Relaxed structures from a DFT study of the Si vacancy at the Si core of the Frank partial of vacancy type in SiC (P63mc)

They can include metastable forms and reference structures, such as a clean host or a free molecule. Learned potentials proposed many of the starting structures, and made any amorphous part.

The defect in the perfect supercell (C384Si383, charge +2), relaxed in r2SCAN:
767
Lattice="15.992 -20.1532 0 15.992 20.1532 0 0 0 12.3107" pbc="T T T"
C 16.001 -18.239 0.009
C 10.662 -13.225 0
C 15.993 -13.218 -0.001
C 21.323 -13.223 0
Si 14.214 -12.587 -0.001
Si 19.548 -12.586 -0.001
C 8.884 -10.7 0
C 14.215 -10.696 0
C 19.547 -10.695 -0.001
Si 10.661 -10.074 0
Si 15.992 -10.07 -0.001
Si 21.325 -10.072 -0.001
C 10.658 -8.186 0
C 15.992 -8.184 0
C 21.325 -8.185 0
Si 7.105 -7.558 0
Si 12.436 -7.554 0
Si 17.769 -7.553 0
Si 23.102 -7.556 -0.001
C 7.092 -5.659 0.002
C 12.432 -5.66 0
C 17.769 -5.659 0
C 23.105 -5.661 -0.001
Si 10.655 -5.037 0
Si 15.991 -5.036 0
Si 21.325 -5.037 -0.001
Si 26.655 -5.042 0
C 26.666 -3.151 0.001
C 5.269 -3.149 0.021
C 10.648 -3.149 0.001
C 15.99 -3.148 0
C 21.329 -3.149 -0.001
Si 3.478 -2.532 0.004
Si 8.872 -2.519 0.002
Si 14.212 -2.518 0
Si 19.549 -2.518 -0.001
Si 24.883 -2.519 -0.001
C 3.501 -0.632 0.017
C 8.873 -0.624 0.001
C 14.212 -0.624 0
C 19.55 -0.624 0
C 24.889 -0.625 0
C 30.253 -0.632 0.031
Si 5.321 0.004 0.01
Si 10.657 -0.001 0
Si 15.992 -0.002 0
Si 21.327 -0.001 -0.001
Si 26.659 0.003 0.001
C 5.318 1.887 0.001
C 10.655 1.887 0
C 15.991 1.887 0
C 21.327 1.887 0
C 26.66 1.888 0
Si 7.107 2.522 -0.001
Si 12.436 2.518 0
Si 17.769 2.516 0
Si 23.101 2.519 -0.001
Si 28.429 2.527 -0.001
C 7.104 4.414 0
C 12.435 4.412 0
C 17.769 4.411 0
C 23.102 4.413 0
C 28.434 4.417 0
Si 10.66 5.037 -0.001
Si 15.991 5.032 -0.001
Si 21.323 5.034 0
Si 26.652 5.042 0
C 10.661 6.926 -0.001
C 15.992 6.922 -0.001
C 21.324 6.924 0
Si 19.547 7.549 -0.001
Si 8.885 7.558 0
Si 14.214 7.55 -0.001
Si 24.876 7.558 0
C 14.215 9.447 0
C 19.546 9.446 -0.001
C 8.885 9.453 0
Si 10.661 10.073 0
Si 21.323 10.069 0
C 10.664 11.964 0
C 15.994 11.954 0
C 21.319 11.964 0.001
Si 12.437 12.588 -0.001
C 12.444 14.486 0
Si 16.007 15.053 0.021
Si 14.261 17.622 0.06
C 16.121 17.022 0.218
Si 15.095 -17.602 1.538
C 15.105 -15.724 1.538
Si 13.323 -15.103 1.539
Si 18.66 -15.097 1.538
C 13.327 -13.22 1.539
C 18.658 -13.218 1.538
Si 11.548 -12.59 1.539
Si 16.881 -12.584 1.539
C 11.549 -10.698 1.539
C 16.881 -10.695 1.539
C 22.212 -10.698 1.539
Si 7.996 -10.078 1.539
Si 13.326 -10.071 1.539
Si 18.659 -10.07 1.539
C 7.992 -8.187 1.539
C 13.325 -8.185 1.539
C 18.659 -8.184 1.539
C 23.991 -8.187 1.539
Si 9.77 -7.556 1.539
Si 15.102 -7.553 1.539
Si 20.436 -7.553 1.539
Si 25.766 -7.559 1.539
C 9.762 -5.66 1.539
C 15.1 -5.659 1.539
C 20.437 -5.66 1.539
C 25.771 -5.663 1.539
Si 7.987 -5.038 1.539
Si 13.323 -5.037 1.539
Si 18.658 -5.036 1.539
Si 23.99 -5.039 1.539
C 29.319 -3.163 1.539
C 7.971 -3.148 1.539
C 13.32 -3.148 1.539
C 18.66 -3.148 1.539
C 23.998 -3.149 1.539
Si 6.194 -2.52 1.539
Si 11.543 -2.518 1.539
Si 16.88 -2.518 1.539
Si 22.216 -2.519 1.539
Si 27.541 -2.521 1.539
C 6.201 -0.626 1.538
C 11.543 -0.624 1.539
C 16.881 -0.624 1.539
C 22.219 -0.624 1.539
C 27.558 -0.625 1.539
Si 7.991 0.001 1.538
Si 13.324 -0.001 1.539
Si 18.659 -0.002 1.539
Si 23.993 0 1.539
Si 29.318 0.012 1.538
Si 2.676 0.065 1.538
C 2.652 1.915 1.538
C 7.987 1.887 1.539
C 13.323 1.887 1.539
C 18.659 1.886 1.539
C 23.994 1.887 1.539
C 29.326 1.892 1.539
Si 4.452 2.535 1.538
Si 9.771 2.52 1.539
Si 15.102 2.516 1.539
Si 20.436 2.517 1.539
Si 25.765 2.522 1.539
C 4.44 4.421 1.538
C 9.769 4.413 1.539
C 15.102 4.411 1.539
C 20.436 4.411 1.539
C 25.768 4.414 1.539
Si 7.996 5.04 1.539
Si 13.325 5.034 1.539
Si 18.658 5.032 1.539
Si 23.988 5.038 1.539
C 7.995 6.927 1.539
C 13.326 6.924 1.539
C 18.658 6.922 1.539
C 23.989 6.926 1.539
Si 16.881 7.547 1.539
Si 6.221 7.562 1.539
Si 11.549 7.553 1.539
Si 22.212 7.554 1.539
C 11.549 9.449 1.539
C 16.881 9.445 1.539
C 22.211 9.45 1.539
Si 7.997 10.077 1.539
Si 13.324 10.064 1.539
Si 18.659 10.058 1.539
C 13.325 11.956 1.539
C 18.656 11.953 1.539
Si 15.099 12.563 1.539
Si 20.43 12.584 1.539
C 15.101 14.466 1.539
C 20.415 14.5 1.538
Si 13.319 15.096 1.539
Si 18.632 15.051 1.538
C 18.401 17.022 1.538
C 16.883 17.153 1.538
C 16.121 17.021 2.859
C 30.252 -0.632 3.046
Si 14.261 17.622 3.017
Si 15.987 -20.088 3.095
C 16.001 -18.239 3.068
Si 17.776 -17.601 3.087
C 17.771 -15.724 3.078
Si 15.993 -15.098 3.079
C 10.662 -13.225 3.077
C 15.993 -13.218 3.078
C 21.323 -13.223 3.078
Si 14.214 -12.587 3.078
Si 19.548 -12.586 3.078
C 8.884 -10.7 3.077
C 14.215 -10.696 3.078
C 19.547 -10.695 3.078
Si 10.661 -10.074 3.077
Si 15.992 -10.07 3.078
Si 21.325 -10.072 3.078
C 10.658 -8.186 3.077
C 15.992 -8.184 3.078
C 21.325 -8.185 3.078
Si 7.105 -7.558 3.077
Si 12.436 -7.554 3.077
Si 17.769 -7.553 3.078
Si 23.102 -7.556 3.078
C 7.092 -5.659 3.075
C 12.432 -5.66 3.077
C 17.769 -5.659 3.078
C 23.105 -5.661 3.078
Si 5.318 -5.042 3.079
Si 10.655 -5.037 3.077
Si 15.991 -5.036 3.078
Si 21.325 -5.037 3.078
Si 26.655 -5.042 3.077
C 26.666 -3.151 3.076
C 5.269 -3.149 3.056
C 10.648 -3.149 3.076
C 15.99 -3.148 3.078
C 21.329 -3.149 3.078
Si 3.478 -2.532 3.073
Si 8.872 -2.519 3.075
Si 14.212 -2.518 3.077
Si 19.549 -2.518 3.078
Si 24.883 -2.519 3.078
C 3.5 -0.632 3.06
C 8.873 -0.624 3.076
C 14.212 -0.624 3.078
C 19.55 -0.624 3.078
C 24.889 -0.625 3.077
Si 5.321 0.004 3.067
Si 10.657 -0.001 3.077
Si 15.992 -0.002 3.078
Si 21.327 -0.001 3.078
Si 26.659 0.003 3.076
C 5.319 1.887 3.076
C 10.655 1.887 3.077
C 15.991 1.887 3.078
C 21.327 1.887 3.078
C 26.66 1.888 3.077
Si 7.107 2.522 3.078
Si 12.436 2.518 3.077
Si 17.769 2.516 3.078
Si 23.101 2.519 3.078
Si 28.429 2.527 3.078
C 7.104 4.414 3.078
C 12.435 4.412 3.078
C 17.769 4.411 3.078
C 23.102 4.413 3.078
C 28.434 4.417 3.077
Si 5.333 5.046 3.079
Si 10.66 5.037 3.078
Si 15.991 5.032 3.078
Si 21.323 5.034 3.078
Si 26.652 5.042 3.078
C 10.661 6.926 3.078
C 15.992 6.922 3.078
C 21.324 6.924 3.077
Si 19.547 7.549 3.078
Si 8.885 7.558 3.078
Si 14.214 7.55 3.078
Si 24.876 7.558 3.077
C 14.215 9.447 3.078
C 19.546 9.446 3.078
C 8.885 9.453 3.078
Si 10.661 10.073 3.078
Si 15.992 10.059 3.079
Si 21.323 10.069 3.077
C 10.664 11.964 3.078
C 15.994 11.954 3.077
C 21.319 11.964 3.076
Si 12.437 12.588 3.078
Si 17.773 12.562 3.082
C 12.444 14.486 3.077
C 17.773 14.465 3.083
Si 16.007 15.052 3.056
Si 15.101 -17.618 4.626
C 15.107 -15.733 4.616
Si 13.326 -15.107 4.616
Si 18.662 -15.101 4.62
C 13.328 -13.223 4.616
C 18.658 -13.219 4.617
Si 11.549 -12.592 4.616
Si 16.882 -12.586 4.617
C 11.549 -10.699 4.616
C 16.881 -10.695 4.617
C 22.213 -10.698 4.616
Si 7.996 -10.078 4.616
Si 13.326 -10.072 4.617
Si 18.659 -10.07 4.617
C 7.992 -8.188 4.615
C 13.325 -8.185 4.616
C 18.659 -8.184 4.617
C 23.992 -8.186 4.617
Si 9.77 -7.556 4.616
Si 15.102 -7.553 4.616
Si 20.436 -7.553 4.617
Si 25.767 -7.558 4.617
C 9.763 -5.66 4.615
C 15.1 -5.66 4.616
C 20.437 -5.66 4.617
C 25.773 -5.661 4.617
Si 7.988 -5.04 4.615
Si 13.323 -5.037 4.616
Si 18.658 -5.036 4.617
Si 23.992 -5.038 4.617
C 2.667 -3.164 4.623
C 7.969 -3.149 4.608
C 13.319 -3.149 4.616
C 18.66 -3.148 4.617
C 24 -3.149 4.617
C 29.375 -3.147 4.583
Si 6.19 -2.52 4.607
Si 11.543 -2.519 4.615
Si 16.88 -2.518 4.617
Si 22.217 -2.519 4.617
Si 27.569 -2.519 4.601
C 0.896 -0.632 4.574
C 6.193 -0.626 4.608
C 11.542 -0.624 4.616
C 16.881 -0.624 4.617
C 22.22 -0.624 4.616
C 27.567 -0.625 4.606
Si 2.666 0.012 4.621
Si 7.986 0 4.612
Si 13.323 -0.001 4.616
Si 18.66 -0.002 4.617
Si 23.995 0 4.616
Si 29.335 0.004 4.617
C 2.664 1.893 4.615
C 7.987 1.887 4.615
C 13.323 1.887 4.616
C 18.659 1.886 4.617
C 23.994 1.887 4.616
C 29.33 1.887 4.611
Si 4.445 2.529 4.619
Si 9.77 2.519 4.616
Si 15.102 2.516 4.616
Si 20.436 2.517 4.617
Si 25.767 2.521 4.616
C 4.441 4.418 4.617
C 9.77 4.413 4.616
C 15.102 4.412 4.617
C 20.436 4.411 4.616
C 25.769 4.414 4.616
Si 7.996 5.04 4.617
Si 13.325 5.034 4.617
Si 18.658 5.032 4.617
Si 23.989 5.037 4.616
C 7.996 6.928 4.616
C 13.326 6.924 4.617
C 18.658 6.922 4.617
C 23.99 6.926 4.616
Si 16.881 7.549 4.617
Si 6.221 7.562 4.617
Si 11.55 7.556 4.616
Si 22.212 7.554 4.616
C 16.881 9.447 4.617
C 11.552 9.453 4.616
C 22.211 9.451 4.616
Si 7.998 10.078 4.616
Si 13.328 10.071 4.617
Si 18.659 10.062 4.619
C 13.332 11.967 4.616
C 18.659 11.955 4.619
Si 15.108 12.585 4.613
Si 20.436 12.585 4.618
C 15.118 14.503 4.605
C 20.432 14.484 4.618
Si 13.335 15.113 4.608
Si 18.664 15.094 4.625
Si 16.915 17.622 4.558
C 26.684 -3.148 6.147
C 16.007 17.005 6.117
Si 14.232 17.633 6.144
Si 15.988 -20.149 6.152
C 15.999 -18.267 6.15
Si 17.773 -17.623 6.158
C 17.771 -15.735 6.155
Si 15.996 -15.106 6.157
C 10.663 -13.227 6.155
C 15.993 -13.223 6.155
C 21.323 -13.223 6.155
Si 14.215 -12.59 6.155
Si 19.548 -12.587 6.156
C 8.884 -10.701 6.155
C 14.215 -10.698 6.155
C 19.547 -10.696 6.155
Si 10.661 -10.075 6.155
Si 15.992 -10.071 6.155
Si 21.325 -10.072 6.155
C 10.658 -8.187 6.154
C 15.991 -8.184 6.155
C 21.326 -8.185 6.155
Si 7.108 -7.561 6.155
Si 12.436 -7.554 6.155
Si 17.769 -7.553 6.155
Si 23.103 -7.555 6.156
C 7.103 -5.664 6.155
C 12.432 -5.66 6.154
C 17.768 -5.66 6.155
C 23.107 -5.66 6.156
Si 5.331 -5.045 6.157
Si 10.655 -5.038 6.154
Si 15.99 -5.036 6.155
Si 21.326 -5.037 6.156
Si 26.664 -5.038 6.153
C 5.321 -3.153 6.154
C 10.647 -3.149 6.152
C 15.989 -3.148 6.155
C 21.331 -3.149 6.156
Si 3.555 -2.522 6.16
Si 8.871 -2.519 6.151
Si 14.21 -2.518 6.155
Si 19.55 -2.518 6.156
Si 24.893 -2.519 6.151
C 3.544 -0.626 6.152
C 8.869 -0.625 6.152
C 14.211 -0.624 6.155
C 19.551 -0.624 6.155
C 24.894 -0.625 6.152
C 30.218 -0.626 6.15
Si 5.326 0.004 6.155
Si 10.654 -0.001 6.154
Si 15.991 -0.002 6.155
Si 21.328 -0.001 6.155
Si 26.666 0 6.153
C 5.326 1.889 6.155
C 10.655 1.887 6.155
C 15.991 1.887 6.155
C 21.327 1.887 6.155
C 26.663 1.886 6.153
Si 7.107 2.523 6.156
Si 12.436 2.518 6.155
Si 17.769 2.516 6.155
Si 23.103 2.518 6.155
Si 28.433 2.522 6.155
C 7.106 4.415 6.155
C 12.435 4.413 6.155
C 17.769 4.411 6.155
C 23.103 4.412 6.155
C 28.435 4.413 6.154
Si 5.333 5.045 6.156
Si 10.661 5.037 6.155
Si 15.991 5.033 6.155
Si 21.324 5.034 6.155
Si 26.654 5.04 6.155
C 10.661 6.927 6.155
C 15.992 6.923 6.156
C 21.325 6.924 6.155
Si 19.547 7.55 6.156
Si 8.886 7.559 6.155
Si 14.215 7.553 6.155
Si 24.877 7.557 6.155
C 19.547 9.446 6.156
C 8.887 9.454 6.155
C 14.216 9.451 6.155
Si 10.664 10.076 6.155
Si 15.992 10.069 6.155
Si 21.324 10.069 6.156
C 10.668 11.968 6.155
C 15.993 11.966 6.154
C 21.322 11.96 6.155
Si 12.443 12.596 6.155
Si 17.772 12.584 6.157
C 12.455 14.497 6.151
C 17.773 14.484 6.156
Si 16.004 15.112 6.152
Si 15.106 -17.63 7.694
C 15.109 -15.74 7.694
Si 13.329 -15.111 7.694
Si 18.661 -15.106 7.694
C 13.328 -13.226 7.694
C 18.658 -13.222 7.694
Si 11.55 -12.593 7.694
Si 16.882 -12.588 7.694
C 11.549 -10.699 7.694
C 16.881 -10.696 7.694
C 22.214 -10.697 7.694
Si 7.997 -10.079 7.694
Si 13.326 -10.073 7.694
Si 18.659 -10.071 7.694
C 7.994 -8.189 7.694
C 13.324 -8.185 7.694
C 18.658 -8.184 7.694
C 23.994 -8.185 7.694
Si 9.772 -7.557 7.694
Si 15.102 -7.553 7.694
Si 20.436 -7.554 7.694
Si 25.77 -7.556 7.694
C 9.767 -5.662 7.694
C 15.1 -5.66 7.694
C 20.437 -5.66 7.694
C 25.779 -5.658 7.694
Si 7.993 -5.041 7.694
Si 13.322 -5.037 7.694
Si 18.658 -5.036 7.694
Si 23.997 -5.037 7.694
C 2.665 -3.155 7.694
C 7.986 -3.151 7.694
C 13.317 -3.149 7.694
C 18.66 -3.149 7.694
C 24.009 -3.148 7.694
C 29.344 -3.146 7.694
Si 6.216 -2.52 7.694
Si 11.539 -2.519 7.694
Si 16.88 -2.518 7.694
Si 22.222 -2.519 7.694
Si 27.56 -2.518 7.694
C 0.891 -0.627 7.694
C 6.208 -0.625 7.694
C 11.539 -0.624 7.694
C 16.881 -0.624 7.694
C 22.224 -0.625 7.694
C 27.557 -0.625 7.694
Si 2.666 0.006 7.694
Si 7.99 0.001 7.694
Si 13.322 -0.002 7.694
Si 18.66 -0.002 7.694
Si 23.999 -0.001 7.694
Si 29.324 0.002 7.694
C 2.666 1.89 7.694
C 7.99 1.888 7.694
C 13.322 1.887 7.694
C 18.659 1.887 7.694
C 23.996 1.886 7.694
C 29.328 1.887 7.694
Si 4.444 2.527 7.694
Si 9.771 2.52 7.694
Si 15.102 2.516 7.694
Si 20.436 2.517 7.694
Si 25.769 2.519 7.694
C 4.442 4.417 7.694
C 9.771 4.414 7.694
C 15.102 4.412 7.694
C 20.436 4.412 7.694
C 25.77 4.412 7.694
Si 7.997 5.041 7.694
Si 13.325 5.035 7.694
Si 18.657 5.033 7.694
Si 23.99 5.037 7.694
C 7.996 6.928 7.694
C 13.326 6.925 7.694
C 18.658 6.923 7.694
C 23.991 6.925 7.694
Si 6.221 7.563 7.694
Si 11.55 7.557 7.694
Si 16.881 7.552 7.694
Si 22.213 7.553 7.694
C 22.212 9.449 7.694
C 11.552 9.454 7.694
C 16.881 9.451 7.694
Si 7.999 10.079 7.694
Si 13.328 10.074 7.694
Si 18.659 10.066 7.694
C 13.332 11.969 7.694
C 18.659 11.959 7.694
Si 15.107 12.594 7.694
Si 20.436 12.588 7.694
C 15.116 14.498 7.694
C 20.433 14.486 7.694
Si 13.337 15.116 7.694
Si 18.663 15.105 7.694
Si 16.892 17.632 7.694
Si 15.988 -20.149 9.236
C 15.999 -18.267 9.237
Si 17.773 -17.623 9.23
C 17.771 -15.735 9.233
Si 15.996 -15.106 9.231
C 10.663 -13.227 9.233
C 15.993 -13.223 9.233
C 21.323 -13.223 9.232
Si 14.215 -12.59 9.232
Si 19.548 -12.587 9.232
C 8.884 -10.701 9.233
C 14.215 -10.698 9.233
C 19.547 -10.696 9.232
Si 10.661 -10.075 9.233
Si 15.992 -10.071 9.232
Si 21.325 -10.072 9.232
C 10.658 -8.187 9.233
C 15.991 -8.184 9.233
C 21.326 -8.185 9.232
Si 7.108 -7.561 9.232
Si 12.436 -7.554 9.233
Si 17.769 -7.553 9.233
Si 23.103 -7.555 9.232
C 7.103 -5.664 9.233
C 12.432 -5.66 9.233
C 17.768 -5.66 9.233
C 23.107 -5.66 9.232
Si 5.331 -5.045 9.231
Si 10.655 -5.038 9.234
Si 15.99 -5.036 9.233
Si 21.326 -5.037 9.232
Si 26.664 -5.038 9.235
C 5.321 -3.153 9.233
C 10.647 -3.149 9.236
C 15.989 -3.148 9.232
C 21.331 -3.149 9.232
C 26.684 -3.148 9.241
Si 3.555 -2.522 9.227
Si 8.871 -2.519 9.236
Si 14.21 -2.518 9.233
Si 19.55 -2.519 9.232
Si 24.893 -2.519 9.236
C 3.544 -0.626 9.236
C 8.869 -0.625 9.236
C 14.211 -0.624 9.232
C 19.551 -0.624 9.232
C 24.894 -0.625 9.236
C 30.218 -0.626 9.238
Si 5.326 0.004 9.232
Si 10.654 -0.001 9.234
Si 15.991 -0.002 9.232
Si 21.328 -0.001 9.232
Si 26.666 0 9.235
C 5.326 1.889 9.233
C 10.655 1.887 9.233
C 15.991 1.887 9.233
C 21.327 1.887 9.232
C 26.663 1.886 9.235
Si 7.107 2.523 9.232
Si 12.436 2.518 9.233
Si 17.769 2.516 9.233
Si 23.103 2.518 9.232
Si 28.433 2.522 9.232
C 7.106 4.415 9.232
C 12.435 4.413 9.233
C 17.768 4.411 9.233
C 23.103 4.412 9.232
C 28.435 4.413 9.234
Si 5.333 5.045 9.232
Si 10.661 5.037 9.233
Si 15.991 5.033 9.232
Si 21.324 5.034 9.233
Si 26.654 5.04 9.233
C 10.661 6.927 9.233
C 15.992 6.923 9.232
C 21.325 6.924 9.233
Si 19.547 7.55 9.232
Si 8.886 7.559 9.233
Si 14.215 7.553 9.232
Si 24.877 7.557 9.233
C 19.547 9.446 9.232
C 8.887 9.454 9.233
C 14.216 9.451 9.232
Si 10.664 10.076 9.233
Si 15.992 10.069 9.233
Si 21.324 10.069 9.232
C 10.668 11.968 9.233
C 15.993 11.966 9.234
C 21.322 11.96 9.232
Si 12.443 12.596 9.233
Si 17.772 12.584 9.231
C 12.455 14.497 9.237
C 17.773 14.484 9.232
Si 16.004 15.112 9.236
Si 14.232 17.633 9.243
C 16.007 17.006 9.271
Si 15.101 -17.619 10.762
C 15.107 -15.733 10.772
Si 13.326 -15.107 10.771
Si 18.662 -15.101 10.768
C 13.328 -13.223 10.772
C 18.658 -13.219 10.771
Si 11.549 -12.592 10.771
Si 16.882 -12.586 10.77
C 11.549 -10.699 10.772
C 16.881 -10.695 10.771
C 22.213 -10.698 10.771
Si 7.996 -10.078 10.772
Si 13.326 -10.072 10.771
Si 18.659 -10.07 10.771
C 7.992 -8.188 10.773
C 13.325 -8.185 10.772
C 18.659 -8.184 10.771
C 23.992 -8.186 10.771
Si 9.77 -7.556 10.772
Si 15.102 -7.553 10.771
Si 20.436 -7.553 10.771
Si 25.767 -7.558 10.771
C 9.763 -5.66 10.773
C 15.1 -5.66 10.772
C 20.437 -5.66 10.771
C 25.773 -5.661 10.771
Si 7.988 -5.04 10.773
Si 13.323 -5.037 10.772
Si 18.658 -5.036 10.771
Si 23.992 -5.038 10.771
C 2.667 -3.165 10.764
C 7.969 -3.149 10.78
C 13.319 -3.149 10.772
C 18.66 -3.148 10.771
C 24 -3.149 10.771
C 29.375 -3.147 10.805
Si 6.19 -2.52 10.78
Si 11.543 -2.519 10.773
Si 16.88 -2.518 10.771
Si 22.217 -2.519 10.771
Si 27.569 -2.519 10.787
C 0.896 -0.632 10.813
C 6.193 -0.626 10.78
C 11.542 -0.624 10.772
C 16.881 -0.624 10.771
C 22.22 -0.624 10.771
C 27.567 -0.625 10.782
Si 2.666 0.012 10.766
Si 7.986 0 10.776
Si 13.323 -0.001 10.772
Si 18.66 -0.002 10.771
Si 23.995 0 10.772
Si 29.335 0.004 10.771
C 2.664 1.893 10.773
C 7.987 1.887 10.772
C 13.323 1.887 10.772
C 18.659 1.886 10.771
C 23.994 1.887 10.772
C 29.33 1.887 10.777
Si 4.445 2.529 10.768
Si 9.77 2.519 10.772
Si 15.102 2.516 10.771
Si 20.436 2.517 10.771
Si 25.767 2.521 10.771
C 4.441 4.418 10.771
C 9.77 4.413 10.771
C 15.102 4.412 10.771
C 20.436 4.411 10.771
C 25.769 4.414 10.771
Si 7.996 5.04 10.771
Si 13.325 5.034 10.771
Si 18.658 5.032 10.771
Si 23.989 5.037 10.771
C 7.996 6.928 10.771
C 13.326 6.924 10.771
C 18.658 6.922 10.771
C 23.99 6.926 10.772
Si 16.881 7.549 10.771
Si 6.221 7.562 10.771
Si 11.55 7.556 10.771
Si 22.212 7.554 10.772
C 16.881 9.447 10.77
C 11.552 9.453 10.772
C 22.211 9.451 10.772
Si 7.998 10.078 10.771
Si 13.328 10.071 10.771
Si 18.659 10.062 10.769
C 13.332 11.967 10.772
C 18.659 11.955 10.768
Si 15.108 12.585 10.774
Si 20.436 12.585 10.77
C 15.118 14.503 10.782
C 20.432 14.484 10.77
Si 13.335 15.113 10.78
Si 18.664 15.094 10.762
Si 16.915 17.622 10.83
Si 15.987 -20.088 12.294
Si 17.776 -17.601 12.301
C 17.771 -15.723 12.309
Si 15.993 -15.098 12.309
Si 5.319 -5.042 12.309
Si 5.333 5.046 12.308
Si 15.992 10.059 12.309
Si 17.773 12.562 12.305
C 17.773 14.465 12.305
